Relaxed structures: amorphous La0.5Ti0.5O1.5N0.17 on 4H-SiC

The learned potential PET-MAD made the insulator by melting and quenching. DFT then relaxed each cell, the stacks only partly.

A cell of the glass alone (La18N6O54Ti18), relaxed in r2SCAN:
96
Lattice="11.5678 -0.0619 -0.0004 -0.0619 11.432 0.3157 -0.0004 0.3157 11.1161" pbc="T T T"
O 10.562 3.342 0.157
O 8.843 8.547 0.281
O 7 1.65 0.424
N 1.656 5.347 0.442
Ti 1.649 7.264 0.415
Ti 8.887 2.372 0.844
O 1.615 2.615 0.752
Ti 1.654 0.777 0.921
La 6.009 4.999 0.988
O 5.18 10.164 1.059
Ti 0.417 4.245 1.239
Ti 9.942 7.015 1.246
O 8.049 3.938 1.336
Ti 6.378 0.142 1.387
La 6.825 8.398 1.367
O 0.09 0.047 1.452
O 10.714 5.457 1.915
O 4.315 3.974 2.161
N 2.095 7.79 2.217
O 7.775 10.668 2.167
O 2.647 0.522 2.445
O 9.468 1.982 2.446
O 8.396 6.786 2.368
O 5.205 6.85 2.497
N 10.55 8.309 2.711
O 1.136 4.105 2.923
La 3.563 9.832 2.922
N 5.589 0.363 3.012
La 3.051 5.658 3.068
La 4.032 2.163 3.428
Ti 0.725 8.102 3.442
La 8.925 4.458 3.5
O 7.311 8.677 3.924
Ti 9.137 8.07 3.989
O 1.32 9.709 4.149
La 11.046 11.39 4.081
O 6.631 4.672 4.253
Ti 0.85 3.541 4.68
O 2.822 3.851 4.727
La 6.094 6.859 4.716
La 7.384 10.902 4.691
O 0.766 1.759 4.767
O 10.755 4.182 4.898
O 1.09 7.014 4.889
O 9.147 6.593 5.002
O 4.149 8.753 5.02
O 9.645 9.594 5.022
O 9.24 0.837 5.281
O 5.294 2.313 5.682
O 8.126 3.402 5.882
Ti 6.25 3.889 5.927
O 4.626 5.241 5.934
La 1.771 8.994 6.404
O 1.168 3.957 6.534
Ti 8.951 1.974 6.618
Ti 3.098 4.278 6.62
La 10.915 5.782 6.635
O 0.093 10.83 6.621
Ti 4.959 9.14 6.661
N 5.727 10.963 6.654
O 2.956 11.567 6.82
Ti 4.553 0.968 6.869
O 6.131 7.755 7.007
O 11.115 8.168 7.077
Ti 10.219 9.741 7.113
La 1.125 1.46 7.185
O 8.209 9.93 7.288
O 3.351 2.727 7.568
O 10.425 2.146 7.681
O 6.293 4.397 7.66
O 7.73 1.282 7.808
N 3.702 8.828 7.876
O 2.822 5.444 8.029
O 9.085 6.086 8.141
Ti 6.952 10.972 8.113
O 5.128 0.812 8.6
La 4.872 6.472 8.619
O 11.187 4.532 8.92
O 10.159 9.933 8.933
La 8.227 8.068 9.197
La 6.392 2.797 9.352
O 0.781 2.016 9.482
O 6.515 9.898 9.493
Ti 10.64 2.535 9.589
O 8.618 3.544 9.601
Ti 9.588 5.099 9.581
La 2.451 3.984 9.897
La 4.019 10.145 10.008
O 4.795 4.442 10.179
O 6.336 7.123 10.486
O 3.042 8.125 10.547
O 9.72 1.311 10.575
O 9.316 6.442 10.768
La 10.486 10.426 11.204
O 2.353 11.392 11.173
O 11.52 8.171 11.266

A cell of the glass alone (La18N6O54Ti18), relaxed in r2SCAN:
96
Lattice="11.6101 0.0003 0.0344 0.0003 11.1777 0.1179 0.0344 0.1179 11.0756" pbc="T T T"
O 3.999 2.365 0.113
O 4.972 11.033 0.138
O 6.709 2.9 0.175
O 3.176 7.614 0.219
Ti 0.508 0.972 0.268
O 1.961 11.049 0.277
N 11.202 5.561 0.396
O 11.553 8.24 0.477
O 9.742 2.954 0.609
Ti 6.821 10.16 0.58
O 5.516 5.321 0.701
Ti 5.6 1.584 0.795
O 8.351 9.11 0.929
Ti 3.785 6.056 0.965
Ti 9.811 4.643 1.235
O 10.868 0.093 1.332
O 0.791 2.442 1.299
O 5.797 8.535 1.278
N 8.107 5.448 1.491
La 3.334 9.564 1.468
O 2.424 5.003 1.57
N 6.824 0.268 1.851
Ti 6.718 4.282 1.972
La 2.937 2.694 2.328
O 5.336 2.386 2.444
La 0.518 6.774 2.474
O 4.21 6.802 2.72
La 10.279 1.971 2.88
O 7.863 2.93 2.909
O 10.414 4.532 2.925
O 1.543 8.974 2.918
Ti 5.64 8.033 3.027
O 2.212 0.632 3.335
La 9.221 9.476 3.326
Ti 6.941 1.386 3.424
O 6.224 5.074 3.513
O 10.213 7.414 3.513
O 4.713 9.503 3.545
O 7.307 7.948 3.675
O 8.562 0.628 4.023
Ti 1.242 10.369 4.024
La 8.583 5.843 4.082
O 11.175 10.942 4.284
O 3.073 3.379 4.506
O 1.721 6.119 4.481
La 4.065 5.409 4.877
O 5.957 1.106 5.033
O 11.089 2.459 5.107
La 1.918 1.789 5.689
O 9.401 9.345 5.683
La 4.54 10.16 5.742
O 2.111 10.284 5.673
O 4.894 7.578 5.849
O 8.833 4.094 5.891
La 9.581 0.372 6.175
Ti 1.171 6.299 6.163
Ti 10.716 3.625 6.465
O 11.065 5.57 6.456
O 0.813 8.062 6.505
N 7.671 6.516 6.606
O 5.93 3.785 6.705
O 4.007 1.077 6.825
Ti 5.722 1.892 6.884
O 2.745 5.839 6.944
Ti 7.583 4.7 7.058
Ti 6.172 7.545 7.119
La 9.948 7.842 7.211
N 0.447 0.346 7.301
O 0.848 3.223 7.257
O 6.286 9.419 7.255
O 7.243 0.877 7.433
Ti 1.179 9.759 7.491
N 10.022 2.486 7.782
O 2.815 9.724 8.312
O 8.968 9.985 8.279
Ti 0.084 1.787 8.367
O 5.526 6.708 8.624
Ti 7.295 10.416 8.617
O 5.35 2.067 8.733
La 3.104 7.309 8.843
O 11.606 9.033 8.761
O 7.721 4.482 8.868
O 0.967 6.364 9.202
La 3.456 0.762 9.389
La 5.354 4.212 9.591
O 1.48 2.111 9.693
O 9.497 7.438 9.701
La 8.628 2.369 9.794
O 6.641 9.192 9.862
O 10.799 1.035 9.952
O 7.769 0.199 10.178
O 3.443 5.373 10.184
Ti 11.249 7.118 10.297
La 1.389 4.359 10.466
La 10.114 9.982 10.52
La 7.374 7.173 10.819

A cell of the glass alone (La18N6O54Ti18), relaxed in r2SCAN:
96
Lattice="11.1814 0.2681 -0.0094 0.2681 11.2355 0.1305 -0.0094 0.1305 11.1658" pbc="T T T"
La 9.22 1.691 0.217
Ti 10.321 5.189 0.34
O 0.345 1.696 0.36
O 8.509 8.467 0.383
Ti 7.289 5.061 0.643
La 1.616 10.879 0.694
La 3.557 4.356 0.79
O 3.742 0.116 0.915
O 7.146 1.059 0.902
O 5.896 3.99 0.923
O 0.673 4.347 1.011
La 10.857 8.351 1.224
O 8.716 4.052 1.312
La 3.772 8.217 1.332
O 6.043 9.132 1.264
O 10.409 10.769 1.407
O 9.932 6.258 1.883
O 7.244 6.412 1.948
Ti 7.524 8.301 1.915
O 3.882 6.173 2.301
O 1.714 8.835 2.34
Ti 3.597 0.779 2.599
La 0.653 2.62 2.592
O 3.097 2.727 2.558
O 1.782 0.469 2.874
O 9.414 1.514 2.948
O 9.054 8.946 2.86
La 7.036 2.177 2.999
Ti 9.546 10.81 3.115
Ti 8.866 5.367 3.21
O 4.267 10.177 3.448
O 5.022 1.262 3.729
O 7.665 11.035 3.699
O 10.031 4.174 3.798
O 7.254 4.542 3.952
N 6.49 8.374 4.038
Ti 6.013 10.259 4.228
La 4.924 6.063 4.308
La 2.079 9.724 4.474
O 10.742 10.572 4.452
O 9.153 6.599 4.593
O 1.025 2.895 4.936
Ti 7.675 7.594 5.257
La 3.301 2.716 5.372
O 2.747 5.332 5.375
O 3.629 8.024 5.428
La 10.149 1.87 5.471
O 0.939 7.402 5.484
O 7.663 2.249 5.562
La 11.232 5.289 5.624
O 2.698 0.36 5.715
Ti 7.097 4.005 5.858
O 6.64 6.306 6.001
O 5.913 10.542 6.009
N 5.33 3.991 6.081
Ti 2.539 6.881 6.307
La 10.444 8.977 6.43
O 8.095 8.68 6.628
O 9.707 3.854 6.832
O 9.632 11.282 6.907
O 1.145 10.017 7.086
La 7.136 0.526 7.326
Ti 2.102 0.201 7.382
O 0.34 1.298 7.455
O 4.147 6.554 7.469
La 5.207 8.839 7.513
O 1.023 4.646 7.728
O 3.032 2.073 7.77
O 7.377 4.44 7.77
Ti 5.779 5.5 7.85
N 9.947 6.433 7.896
Ti 9.18 4.797 8.317
N 1.785 7.302 8.26
N 3.337 10.031 8.511
Ti 10.686 11.379 8.49
O 6.399 7.034 8.596
O 10.564 9.512 8.832
Ti 0.531 6.03 8.859
O 5.776 1.618 8.993
Ti 4.347 2.735 8.957
Ti 1.734 9.189 9.004
O 6.782 9.988 8.964
N 4.652 4.617 9.115
O 9.07 0.948 9.246
Ti 3.362 6.119 9.226
La 1.108 2.76 9.328
La 8.407 8.027 9.312
O 1.161 11.175 9.526
O 10.195 4.142 9.833
O 1.983 5.153 9.991
O 8.121 5.671 10.275
O 3.327 2.534 10.408
O 10.79 6.824 10.549
O 4.024 6.921 10.643
O 1.743 8.839 10.811
La 6.038 11.188 10.918

A cell of the glass alone (La18N6O54Ti18), relaxed in r2SCAN:
96
Lattice="10.9506 0.0049 0.0565 0.0049 11.4513 0.0583 0.0565 0.0583 10.8874" pbc="T T T"
Ti 3.458 8.118 0.089
O 9.519 8.537 0.263
O 4.62 9.61 0.278
O 0.882 2.457 0.745
O 9.384 4.952 0.74
N 4.534 7.084 1.019
O 7.413 2.564 1.053
Ti 5.948 8.554 1.188
Ti 7.719 4.591 1.272
O 7.492 9.914 1.479
O 1.993 4.876 1.576
O 7.351 6.518 1.609
Ti 1.77 10.619 1.566
Ti 5.529 2.522 1.685
N 2.148 8.773 1.681
O 5.582 4.333 1.84
La 9.565 1.618 1.877
Ti 1.771 6.873 1.946
Ti 1.828 3.165 2.127
La 9.03 8.08 2.417
O 0.096 11.039 2.36
O 3.537 2.578 2.492
O 0.085 6.752 2.472
N 3.072 11.322 2.674
O 5.694 1.334 3.131
O 8.088 4.151 3.104
N 5.829 8.559 3.079
O 0.47 3.037 3.404
La 5.723 6.161 3.382
O 2.951 6.76 3.475
O 8.401 0.957 3.561
La 3.547 9.135 3.797
Ti 3.773 1.088 3.869
La 6.934 10.639 3.904
La 10.017 5.023 4.164
Ti 10.876 10.451 4.199
O 9.25 9.589 4.307
O 8.286 6.818 4.497
O 1.37 9.554 4.745
La 7.214 2.665 4.866
O 2.294 1.514 4.979
O 2.883 4.492 5.124
O 4.43 11.06 5.06
Ti 0.447 2.081 5.219
Ti 2.477 6.146 5.212
O 0.676 6.453 5.195
N 10.846 0.31 5.424
O 9.565 3.001 5.372
O 6.149 4.925 5.386
O 4.81 2.117 5.618
O 3.757 7.465 6.002
O 6.978 0.49 6.101
Ti 8.275 7.703 6.071
O 7.269 9.182 6.177
Ti 5.273 0.681 6.647
O 9.932 8.125 6.726
La 2.077 10.9 6.699
O 9.803 5.318 6.753
N 0.618 2.784 6.95
La 9.119 10.925 7.026
Ti 6.486 5.107 7.12
Ti 10.971 6.606 7.097
La 3.172 3.297 7.223
O 1.956 5.964 7.343
Ti 9.78 3.32 7.36
O 7.583 3.685 7.363
O 7.318 6.805 7.502
Ti 3.078 7.376 7.705
O 1.908 8.683 7.83
O 4.504 10.646 7.755
O 9.153 1.588 7.964
O 4.941 4.925 8.008
O 2.569 1.154 8.237
O 5.368 1.722 8.183
O 0.238 10.89 8.177
La 6.14 9.097 8.374
O 8.728 9.527 8.891
O 10.721 6.764 8.971
O 4.204 7.591 9.147
O 10.042 3.666 9.18
La 0.466 1.436 9.283
La 7.349 2.274 9.438
O 2.682 3.996 9.505
La 0.303 9.087 9.638
La 4.148 0.384 9.824
O 6.785 11.173 9.757
La 8.462 6.675 9.872
O 7.014 4.775 10.291
La 0.753 4.914 10.291
La 4.562 5.004 10.423
O 6.925 8.312 10.378
Ti 8.214 10.306 10.579
O 1.85 11.024 10.64
O 9.344 0.299 10.722
O 1.94 7.003 10.808
O 5.021 2.336 10.889

A cell of the glass alone (La18N6O54Ti18), relaxed in r2SCAN:
96
Lattice="11.1961 0.2482 -0.1023 0.2482 11.5562 0.2394 -0.1023 0.2394 11.0896" pbc="T T T"
O 0.577 0.692 0.097
O 8.546 7.432 0.437
O 5.979 6.197 0.578
O 6.456 9.557 0.656
Ti 11.179 10.921 0.825
O 8.893 4.918 0.979
La 1.88 5.563 1.29
O 9.291 10.342 1.339
Ti 5.319 10.861 1.259
O 0.465 3.57 1.421
Ti 8.525 0.594 1.605
La 5.733 2.472 1.572
O 4.115 4.295 1.56
Ti 7.517 5.927 1.564
O 4.064 0.928 1.675
O 0.759 9.276 1.693
La 1.844 1.625 1.879
O 10.303 0.633 2.109
O 8.273 2.427 2.34
La 10.113 8.219 2.289
O 7.006 11.716 2.297
O 6.771 4.84 2.902
O 4.816 9.938 2.888
O 0.247 6.192 3.048
O 3.022 6.46 3.083
O 8.378 6.759 3.214
La 10.428 4.425 3.294
O 1.959 11.3 3.472
O 0.376 2.204 3.94
La 4.373 4.923 3.941
Ti 7.795 2.448 4.116
Ti 3.497 10.569 4.072
O 5.998 2.382 4.159
O 2.981 2.956 4.532
O 10.622 9.103 4.484
La 6.647 10.801 4.463
Ti 7.591 5.789 4.579
La 1.705 7.573 4.569
N 8.512 0.84 4.708
La 11.191 11.598 4.714
O 8.501 4.018 4.902
O 5.954 6.434 4.884
O 4.543 11.714 4.934
Ti 1.383 2.665 5.436
N 2.974 9.429 5.471
N 0.346 4.287 5.783
O 3.134 6.032 5.929
O 8.428 6.337 6.145
La 4.538 1.931 6.188
O 6.472 0.355 6.272
O 1.121 1.033 6.256
O 6.425 9.256 6.286
La 9.725 8.309 6.518
Ti 8.428 0.531 6.687
O 5.654 4.205 6.782
Ti 1.645 5.274 6.79
O 0.664 7.066 6.757
O 9.79 10.68 6.912
La 5.263 6.98 7.016
O 2.515 3.474 7.16
O 9.51 1.824 7.315
La 9.569 4.194 7.258
Ti 3.106 9.813 7.316
Ti 6.249 10.423 7.721
N 4.478 11.051 8.031
O 1.501 9.895 8.116
O 3.597 8.255 8.178
O 5.242 2.133 8.537
Ti 5.892 3.945 8.547
La 0.298 0.451 8.599
O 1.401 5.355 8.587
O 7.598 3.228 8.758
N 7.636 11.612 8.753
O 6.532 8.969 8.911
O 0.164 2.936 9.048
Ti 1.99 3.324 8.984
O 5.216 5.694 9.009
O 9.721 8.005 8.978
La 1.323 7.648 9.145
N 2.523 1.49 9.193
Ti 4.042 0.586 9.418
O 9.465 5.205 9.391
Ti 6.959 1.519 9.495
O 10.658 10.653 10.193
Ti 9.576 6.76 10.316
La 8.39 9.831 10.269
O 2.92 4.12 10.362
La 4.92 8.417 10.521
O 5.688 3.799 10.604
O 5.608 0.925 10.689
O 3.189 6.808 10.754
La 9.926 3.371 10.873
Ti 4.453 5.155 10.853
O 8.297 1.48 10.954
O 11.213 7.067 11.009
O 3.985 10.702 10.971

A cell of the glass alone (La18N6O54Ti18), relaxed in r2SCAN:
96
Lattice="11.1101 0.5161 0.2528 0.5161 11.1639 0.0783 0.2528 0.0783 11.5963" pbc="T T T"
O 1.622 6.054 0.335
O 6.444 1.051 0.516
O 4.726 5.233 0.726
La 4.493 7.717 0.719
O 2.285 8.636 0.766
Ti 9.093 9.307 0.806
O 10.755 8.33 0.852
O 10.031 10.885 0.936
O 3.318 2.761 1.143
Ti 9.898 6.576 1.102
La 7.012 5.043 1.173
La 4.241 0.422 1.349
N 8.267 7.338 1.326
Ti 1.428 2.283 1.354
O 10.72 2.139 1.628
La 1.032 10.44 1.702
O 9.599 4.771 1.847
Ti 1.391 7.133 1.826
O 8.009 9.963 2.188
La 8.279 1.002 2.414
O 2.151 0.744 2.621
O 7.331 3.145 2.57
O 2.978 6.672 2.627
La 3.634 4.48 2.8
O 4.928 8.698 2.761
O 1.262 3.509 2.855
N 11.033 6.681 2.98
O 1.243 8.604 3.218
Ti 10.739 4.918 3.312
O 5.983 5.292 3.287
La 7.064 8.27 3.411
O 5.069 0.316 3.669
Ti 6.45 3.646 4.099
O 10.309 11.232 4.123
O 4.777 2.986 4.166
La 3.399 8.046 4.502
La 2.842 1.267 4.792
La 10.653 8.633 4.927
O 7.186 1.853 5.03
O 10.014 4.681 5.04
O 8.638 7.289 5.037
Ti 6.002 0.44 5.159
O 4.026 5.622 5.437
O 5.775 7.709 5.415
O 7.412 9.968 5.382
O 0.593 1.259 5.53
Ti 10.247 0.712 5.726
N 7.096 4.701 5.694
O 1.449 7.367 5.803
O 3.426 10.105 5.751
O 2.333 3.328 5.96
Ti 8.777 5.716 6.072
Ti 5.783 6.031 6.117
O 4.827 0.836 6.508
O 11.056 10.347 6.659
Ti 3.3 4.567 6.849
Ti 7.179 8.68 6.787
O 9.324 1.546 7.1
O 10.326 6.602 7.059
La 11.255 3.671 7.223
La 7.42 2.887 7.337
O 7.412 6.834 7.275
Ti 0.851 6.667 7.35
O 4.662 3.405 7.515
Ti 3.965 9.881 7.457
O 9.016 4.506 7.684
O 4.949 5.945 7.808
N 5.676 9.16 7.843
N 1.888 5.204 7.933
O 8.416 9.272 7.975
O 3.225 8.399 8.193
Ti 4.429 1.775 8.343
O 3.701 11.334 8.586
Ti 4.959 7.435 8.854
La 10.385 10.84 8.942
O 11.173 8.26 8.951
N 6.083 1.533 9.149
O 0.483 1.921 9.092
La 8.923 7.15 9.25
O 3.234 2.353 9.612
O 1.366 10.401 9.723
Ti 1.829 0.857 9.781
La 6.739 10.121 9.877
O 6.425 7.627 9.991
O 8.843 1.459 10.134
O 3.845 6.906 10.198
La 1.772 8.048 10.265
Ti 7.217 2.019 10.633
O 8.888 9.425 10.622
La 3.262 4.489 10.799
O 7.672 3.75 10.924
O 9.964 5.881 10.957
La 10.248 3.444 11.188
O 1.284 3.449 11.535
O 5.239 9.973 11.49
O 2.096 0.768 11.589

A periodic stack with two interfaces, and hydrogen caps where the channel is cut (C120H24La17N7O61Si120Ti17), relaxed in r2SCAN:
366
Lattice="9.2284 5.328 0 -9.2284 5.328 0 0 0 44.4664" pbc="T T T"
Si -1.505 2.589 0.048
Si 4.595 2.656 0.02
Si 6.194 5.293 0.028
Si 1.521 7.903 -0.003
Si -1.561 7.978 0.026
Si 0.003 10.615 0.013
Si -3.124 5.384 0.081
C 0.031 1.737 0.648
C 3.06 1.777 0.626
C -4.632 4.433 0.606
C -1.581 4.405 0.603
C 1.534 4.436 0.558
C 4.63 4.426 0.62
C -0.031 7.062 0.625
C 3.104 7.096 0.604
C 6.158 7.079 0.617
C 1.545 9.726 0.576
C -3.098 7.128 0.691
C -1.515 9.748 0.665
Si 0.009 1.766 2.526
Si 3.072 1.777 2.513
Si -4.621 4.434 2.504
Si -1.547 4.433 2.508
Si 1.539 4.44 2.484
Si 4.617 4.437 2.511
Si -3.08 7.112 2.545
Si -0.007 7.094 2.509
Si 3.086 7.104 2.495
Si 6.149 7.1 2.508
Si -1.532 9.763 2.531
Si 1.54 9.759 2.494
C -1.538 0.888 3.142
C 1.538 0.888 3.142
C -6.152 3.552 3.142
C -3.076 3.552 3.142
C 0 3.552 3.142
C 3.076 3.552 3.142
C 6.152 3.552 3.142
C -4.614 6.216 3.142
C -1.538 6.216 3.142
C 1.538 6.216 3.142
C 4.614 6.216 3.142
C 0 8.88 3.142
Si -1.538 0.888 5.036
Si 1.538 0.888 5.036
Si -6.152 3.552 5.036
Si -3.076 3.552 5.036
Si 0 3.552 5.036
Si 3.076 3.552 5.036
Si 6.152 3.552 5.036
Si -4.614 6.216 5.036
Si -1.538 6.216 5.036
Si 1.538 6.216 5.036
Si 4.614 6.216 5.036
Si 0 8.88 5.036
C -3.076 1.776 5.666
C 0 1.776 5.666
C 3.076 1.776 5.666
C -7.69 4.44 5.666
C -4.614 4.44 5.666
C -1.538 4.44 5.666
C 1.538 4.44 5.666
C 4.614 4.44 5.666
C 7.69 4.44 5.666
C -3.076 7.104 5.666
C 0 7.104 5.666
C 3.076 7.104 5.666
Si -3.076 1.776 7.554
Si 0 1.776 7.554
Si 3.076 1.776 7.554
Si -7.69 4.44 7.554
Si -4.614 4.44 7.554
Si -1.538 4.44 7.554
Si 1.538 4.44 7.554
Si 4.614 4.44 7.554
Si 7.69 4.44 7.554
Si -3.076 7.104 7.554
Si 0 7.104 7.554
Si 3.076 7.104 7.554
C 0 0 8.178
C -4.614 2.664 8.178
C -1.538 2.664 8.178
C 1.538 2.664 8.178
C 4.614 2.664 8.178
C -6.152 5.328 8.178
C -3.076 5.328 8.178
C 0 5.328 8.178
C 3.076 5.328 8.178
C 6.152 5.328 8.178
C -1.538 7.992 8.178
C 1.538 7.992 8.178
Si 0 0 10.071
Si -4.614 2.664 10.071
Si -1.538 2.664 10.071
Si 1.538 2.664 10.071
Si 4.614 2.664 10.071
Si -6.152 5.328 10.071
Si -3.076 5.328 10.071
Si 0 5.328 10.071
Si 3.076 5.328 10.071
Si 6.152 5.328 10.071
Si -1.538 7.992 10.071
Si 1.538 7.992 10.071
C -3.076 1.776 10.702
C 0 1.776 10.702
C 3.076 1.776 10.702
C -7.69 4.44 10.702
C -4.614 4.44 10.702
C -1.538 4.44 10.702
C 1.538 4.44 10.702
C 4.614 4.44 10.702
C 7.69 4.44 10.702
C -3.076 7.104 10.702
C 0 7.104 10.702
C 3.076 7.104 10.702
H -3.076 1.776 11.772
H 0 1.776 11.772
H 3.076 1.776 11.772
H -7.69 4.44 11.772
H -4.614 4.44 11.772
H -1.538 4.44 11.772
H 1.538 4.44 11.772
H 4.614 4.44 11.772
H 7.69 4.44 11.772
H -3.076 7.104 11.772
H 0 7.104 11.772
H 3.076 7.104 11.772
H -3.076 1.776 15.632
H 0 1.776 15.632
H 3.076 1.776 15.632
H -7.69 4.44 15.632
H -4.614 4.44 15.632
H -1.538 4.44 15.632
H 1.538 4.44 15.632
H 4.614 4.44 15.632
H 7.69 4.44 15.632
H -3.076 7.104 15.632
H 0 7.104 15.632
H 3.076 7.104 15.632
C -3.076 1.776 16.702
C 0 1.776 16.702
C 3.076 1.776 16.702
C -7.69 4.44 16.702
C -4.614 4.44 16.702
C -1.538 4.44 16.702
C 1.538 4.44 16.702
C 4.614 4.44 16.702
C 7.69 4.44 16.702
C -3.076 7.104 16.702
C 0 7.104 16.702
C 3.076 7.104 16.702
Si 0 0 17.333
Si -4.614 2.664 17.333
Si -1.538 2.664 17.333
Si 1.538 2.664 17.333
Si 4.614 2.664 17.333
Si -6.152 5.328 17.333
Si -3.076 5.328 17.333
Si 0 5.328 17.333
Si 3.076 5.328 17.333
Si 6.152 5.328 17.333
Si -1.538 7.992 17.333
Si 1.538 7.992 17.333
C 0 0 19.227
C -4.614 2.664 19.227
C -1.538 2.664 19.227
C 1.538 2.664 19.227
C 4.614 2.664 19.227
C -6.152 5.328 19.227
C -3.076 5.328 19.227
C 0 5.328 19.227
C 3.076 5.328 19.227
C 6.152 5.328 19.227
C -1.538 7.992 19.227
C 1.538 7.992 19.227
Si -3.076 1.776 19.85
Si 0 1.776 19.85
Si 3.076 1.776 19.85
Si -7.69 4.44 19.85
Si -4.614 4.44 19.85
Si -1.538 4.44 19.85
Si 1.538 4.44 19.85
Si 4.614 4.44 19.85
Si 7.69 4.44 19.85
Si -3.076 7.104 19.85
Si 0 7.104 19.85
Si 3.076 7.104 19.85
C -3.076 1.776 21.738
C 0 1.776 21.738
C 3.076 1.776 21.738
C -7.69 4.44 21.738
C -4.614 4.44 21.738
C -1.538 4.44 21.738
C 1.538 4.44 21.738
C 4.614 4.44 21.738
C 7.69 4.44 21.738
C -3.076 7.104 21.738
C 0 7.104 21.738
C 3.076 7.104 21.738
Si -1.538 0.888 22.368
Si 1.538 0.888 22.368
Si -6.152 3.552 22.368
Si -3.076 3.552 22.368
Si 0 3.552 22.368
Si 3.076 3.552 22.368
Si 6.152 3.552 22.368
Si -4.614 6.216 22.368
Si -1.538 6.216 22.368
Si 1.538 6.216 22.368
Si 4.614 6.216 22.368
Si 0 8.88 22.368
C -1.538 0.888 24.262
C 1.538 0.888 24.262
C -6.152 3.552 24.262
C -3.076 3.552 24.262
C 0 3.552 24.262
C 3.076 3.552 24.262
C 6.152 3.552 24.262
C -4.614 6.216 24.262
C -1.538 6.216 24.262
C 1.538 6.216 24.262
C 4.614 6.216 24.262
C 0 8.88 24.262
Si 0.003 1.78 24.922
Si 3.069 1.789 24.905
Si -7.695 4.443 24.885
Si -4.611 4.436 24.867
Si -1.532 4.44 24.882
Si 1.537 4.434 24.902
Si 4.617 4.447 24.89
Si 7.688 4.446 24.902
Si -3.07 7.109 24.881
Si 0.003 7.11 24.898
Si 3.064 7.103 24.884
Si 6.157 7.09 24.886
C -0.002 1.792 26.839
C 3.076 1.813 26.829
C -4.603 4.435 26.768
C -1.527 4.45 26.764
C 1.531 4.446 26.783
C -7.691 4.467 26.771
C 4.619 4.468 26.764
C 7.69 4.462 26.791
C -3.062 7.123 26.767
C 0.003 7.132 26.791
C 3.045 7.121 26.771
C 6.157 7.084 26.773
Si -6.155 5.35 27.31
Si -3.034 5.352 27.334
Si 4.61 7.939 27.284
Si -0.002 0.008 27.434
Si -1.562 2.679 27.426
Si 4.646 2.715 27.38
Si 3.075 5.343 27.408
Si -0.004 5.358 27.388
Si -1.526 8.021 27.403
Si 1.524 8.035 27.448
Si 1.516 2.698 27.54
Si 6.147 5.317 27.472
O -1.688 2.677 29.04
O 4.788 2.795 29.011
O -5.993 5.316 28.986
O -3.101 5.269 28.994
O 0.033 5.365 29.023
O 4.601 7.936 28.965
O -1.552 8.121 29.04
O 6.104 5.236 29.131
N 3.03 5.389 29.109
O 1.454 8.229 29.078
O 0.027 10.602 29.079
N 1.516 2.809 29.301
Ti -4.513 4.327 29.566
Ti 1.536 4.676 29.824
Ti -2.869 8.739 30.251
Ti 0.397 9.079 30.402
La -5.887 7.112 30.524
La -0.796 1.593 30.684
La 4.56 6.312 30.838
O -3.308 7.208 31.064
O -1.363 9.627 31.185
O -4.686 4.353 31.313
O 0.211 7.511 31.436
N -7.701 4.861 31.54
O 2.017 5.033 31.637
O 5.053 4.233 31.725
O 6.573 6.669 32.007
Ti 1.509 6.697 32.353
O -1.022 4.072 32.675
Ti -6.323 4.534 32.676
La -2.849 5.664 32.669
O 2.885 7.871 32.676
O -5.543 6.316 32.765
La 7.026 4.843 33.366
O 1.57 2.884 33.743
La 3.919 3.19 33.667
Ti 0.363 4.305 33.774
O -3.037 7.87 33.799
N 0.875 6.136 33.973
O -4.297 4.303 34.126
O -6.969 4.819 34.713
O -1.369 1.064 35.111
O 4.888 4.821 35.19
O -2.266 5.721 35.176
O -0.211 3.807 35.446
Ti -5.204 5.202 35.398
La 1.034 7.923 35.481
O -1.253 8.734 35.466
La -2.503 3.301 35.65
O -4.778 7.023 35.618
Ti -2.686 7.366 35.586
La 0.838 1.67 35.705
O 2.942 6.961 36.446
Ti 3.535 5.228 36.49
O 2.087 4.043 36.848
O -4.575 4.302 36.791
O -0.135 6.445 36.872
La 6.788 5.019 36.951
Ti 0.408 4.808 37.439
O -2.871 1.911 37.495
O -2.888 7.908 37.471
O -6.97 6.567 37.616
O -1 3.624 37.858
O -0.454 0.73 38.04
N 4.495 5.12 37.983
La 4.041 7.844 38.335
La 4.072 2.653 38.516
O 1.923 9.281 38.636
Ti -7.979 5.617 38.792
Ti -1.587 2.212 38.965
La -0.995 7.369 39.006
O 0.616 5.48 39.083
O -3.178 2.612 39.883
O 3.092 7.048 40.341
O -0.443 3.041 40.389
O 3.002 3.436 40.512
O -2.107 6.163 40.524
O -4.777 6.587 40.513
O -0.097 8.86 40.536
N 1.551 0.91 40.557
O 7.816 6.038 40.593
O -2.854 8.833 40.563
La 4.96 5.953 41.231
La 1.47 5.146 41.27
La 2.231 9.076 41.334
Ti -0.044 1.596 41.534
Ti 3.057 1.865 41.537
La -2.368 4.047 41.588
Ti -1.413 9.525 41.638
Ti -3.115 7.247 41.692
O -4.436 2.702 42.736
O 1.486 2.56 42.756
O -0.214 5.164 42.8
O 3.255 5.325 42.81
O -6.18 5.482 42.802
O -4.703 7.903 42.817
N -1.74 8.047 42.777
O -0.058 10.591 42.797
O -1.311 2.433 42.881
O 6.355 5.24 42.867
O -3.222 5.668 42.924
O 1.466 7.7 42.855
Si 1.528 2.646 44.439
Si -4.582 2.661 44.383
Si -6.156 5.34 44.439
Si -0.056 5.293 44.419
Si 3.116 5.327 44.439
